Relaxed structures: Fm-3m Cu(111) on P21/m HfSe3(001)

11 cells of Cu(111) on 3 of HfSe3(001), with [2-31] along [1-10]; the film is strained by +1.7% and −2.7% in the plane and +0.4% along its normal. The learned potential PET-MAD placed the film on the substrate, for up to three pairs of terminations. DFT then relaxed up to 6 Å on each side of the interface, with the rest of the substrate held and the rest of the film rigid, and the same atoms of each slab alone.

The interface (Cu66Hf18Se54), relaxed in r2SCAN+rVV10:
138
Lattice="3.723 5.3766 0 -7.4461 5.3766 0 0 0 50.4" pbc="T T F"
Se -2.799 2.143 6.526
Se 0.925 2.143 6.526
Se -6.514 5.163 6.505
Se -2.791 5.163 6.505
Se 0.932 5.163 6.505
Se -2.799 7.519 6.526
Hf -0.933 0.96 8.127
Hf -4.657 6.336 8.127
Hf -0.933 6.336 8.127
Se -4.654 3.65 9.116
Se -0.93 3.65 9.116
Se -4.654 9.026 9.116
Se -6.516 6.333 10.097
Se -2.793 6.333 10.097
Se 0.93 6.333 10.097
Hf -2.792 3.645 11.084
Hf 0.931 3.645 11.084
Hf -2.792 9.022 11.084
Se -0.931 2.452 12.681
Se -4.654 4.816 12.713
Se -0.931 4.816 12.713
Se 2.792 4.816 12.713
Se -4.654 7.828 12.681
Se -0.931 7.828 12.681
Se -6.515 6.39 15.924
Se -2.792 6.39 15.924
Se 0.931 6.39 15.924
Se -2.792 3.378 15.956
Se 0.931 3.378 15.956
Se -2.792 8.754 15.956
Hf -0.931 2.184 17.554
Hf -4.654 7.561 17.554
Hf -0.931 7.561 17.554
Se -4.654 4.875 18.532
Se -0.931 4.875 18.532
Se 2.792 4.875 18.532
Se -2.792 2.185 19.52
Se 0.931 2.185 19.52
Se -2.792 7.561 19.52
Hf -6.515 4.876 20.499
Hf -2.792 4.876 20.499
Hf 0.931 4.876 20.499
Se -4.654 3.683 22.096
Se -0.931 3.683 22.096
Se -4.654 6.047 22.129
Se -0.931 6.047 22.129
Se 2.792 6.047 22.129
Se -4.654 9.059 22.096
Se -2.792 2.244 25.339
Se 0.931 2.244 25.339
Se -2.792 7.621 25.339
Se -2.792 4.609 25.371
Se 0.931 4.609 25.371
Se -2.792 9.985 25.371
Hf -4.654 3.415 26.969
Hf -0.931 3.415 26.969
Hf -4.654 8.792 26.969
Se -0.905 0.72 27.977
Se -4.678 6.113 27.98
Se -0.931 6.103 27.981
Se -2.793 3.414 28.925
Se 0.929 3.41 28.93
Se -2.789 8.794 28.931
Hf -2.822 6.123 29.906
Hf 0.963 6.08 29.903
Hf -6.516 6.107 29.968
Se -0.955 2.064 31.455
Se 2.796 4.658 31.472
Se -4.634 4.785 31.468
Se -0.93 4.827 31.466
Se -0.926 7.364 31.462
Se -4.656 7.554 31.481
Cu -0.236 1.313 33.741
Cu -0.901 6.163 33.729
Cu -2.574 2.239 33.803
Cu 1.808 2.699 33.83
Cu -0.566 3.745 33.789
Cu -2.95 4.689 33.798
Cu 1.495 5.151 33.793
Cu -5.29 5.631 33.751
Cu -3.296 7.16 33.78
Cu -1.243 8.578 33.786
Cu -3.617 9.612 33.803
Cu 0.378 2.641 35.81
Cu -1.992 3.608 35.824
Cu 2.416 4.08 35.85
Cu -4.356 4.573 35.829
Cu 0.054 5.086 35.799
Cu -6.721 5.585 35.783
Cu -2.324 6.058 35.79
Cu 2.085 6.528 35.824
Cu -4.687 7.005 35.839
Cu -0.284 7.51 35.812
Cu -2.671 8.504 35.805
Cu -1.049 2.516 37.868
Cu -3.417 3.488 37.879
Cu 0.976 3.985 37.882
Cu -5.794 4.478 37.869
Cu -1.386 4.965 37.859
Cu 3.022 5.448 37.868
Cu -3.745 5.93 37.873
Cu 0.646 6.425 37.877
Cu -6.13 6.919 37.877
Cu -1.728 7.407 37.863
Cu -4.087 8.375 37.877
Cu -0.111 1.424 39.933
Cu -2.48 2.401 39.933
Cu 1.92 2.89 39.933
Cu -0.449 3.868 39.933
Cu -2.819 4.845 39.933
Cu 1.581 5.334 39.933
Cu -5.188 5.823 39.933
Cu -0.788 6.311 39.933
Cu -3.157 7.289 39.933
Cu -1.126 8.755 39.933
Cu -3.496 9.733 39.933
Cu -1.558 1.278 41.971
Cu 0.473 2.745 41.971
Cu -1.896 3.722 41.971
Cu 2.504 4.211 41.971
Cu -4.266 4.7 41.971
Cu 0.134 5.188 41.971
Cu -6.635 5.677 41.971
Cu -2.235 6.166 41.971
Cu -4.604 7.144 41.971
Cu -0.204 7.632 41.971
Cu -2.573 8.61 41.971
Cu -0.969 2.608 44.003
Cu -3.339 3.585 44.003
Cu 1.061 4.074 44.003
Cu -5.708 4.563 44.003
Cu -1.308 5.051 44.003
Cu 3.092 5.54 44.003
Cu -3.677 6.029 44.003
Cu 0.723 6.518 44.003
Cu -6.046 7.007 44.003
Cu -1.646 7.495 44.003
Cu -4.016 8.473 44.003

The strained slab of Fm-3m Cu(111) alone (Cu66), relaxed in r2SCAN+rVV10:
66
Lattice="3.723 5.3766 0 -7.4461 5.3766 0 0 0 24" pbc="T T F"
Cu -0.213 1.285 6.882
Cu -2.582 2.263 6.881
Cu 1.818 2.752 6.881
Cu -0.552 3.729 6.881
Cu -2.921 4.707 6.882
Cu 1.479 5.195 6.882
Cu -5.29 5.684 6.882
Cu -0.89 6.173 6.881
Cu -3.26 7.151 6.881
Cu -1.229 8.617 6.881
Cu -3.598 9.594 6.881
Cu 0.39 2.625 8.92
Cu -1.98 3.603 8.92
Cu 2.42 4.092 8.92
Cu -4.349 4.58 8.92
Cu 0.051 5.069 8.92
Cu -6.718 5.558 8.921
Cu -2.318 6.047 8.92
Cu 2.082 6.536 8.92
Cu -4.688 7.024 8.92
Cu -0.287 7.513 8.92
Cu -2.657 8.49 8.92
Cu -1.044 2.506 10.966
Cu -3.414 3.484 10.966
Cu 0.986 3.972 10.967
Cu -5.783 4.461 10.967
Cu -1.383 4.95 10.967
Cu 3.017 5.439 10.967
Cu -3.752 5.928 10.966
Cu 0.648 6.416 10.966
Cu -6.122 6.905 10.967
Cu -1.721 7.394 10.966
Cu -4.091 8.371 10.967
Cu -0.112 1.406 13.022
Cu -2.481 2.384 13.022
Cu 1.919 2.873 13.022
Cu -0.45 3.85 13.022
Cu -2.819 4.828 13.022
Cu 1.581 5.316 13.022
Cu -5.189 5.805 13.022
Cu -0.789 6.294 13.022
Cu -3.158 7.271 13.022
Cu -1.127 8.738 13.022
Cu -3.496 9.715 13.022
Cu -1.559 1.261 15.059
Cu 0.472 2.727 15.059
Cu -1.897 3.705 15.059
Cu 2.503 4.193 15.059
Cu -4.266 4.682 15.059
Cu 0.134 5.171 15.059
Cu -6.636 5.66 15.059
Cu -2.236 6.148 15.059
Cu -4.605 7.126 15.059
Cu -0.205 7.615 15.059
Cu -2.574 8.592 15.059
Cu -0.97 2.59 17.092
Cu -3.339 3.568 17.092
Cu 1.061 4.056 17.092
Cu -5.709 4.545 17.092
Cu -1.309 5.034 17.092
Cu 3.091 5.523 17.092
Cu -3.678 6.011 17.092
Cu 0.722 6.5 17.092
Cu -6.047 6.989 17.092
Cu -1.647 7.478 17.092
Cu -4.016 8.455 17.092
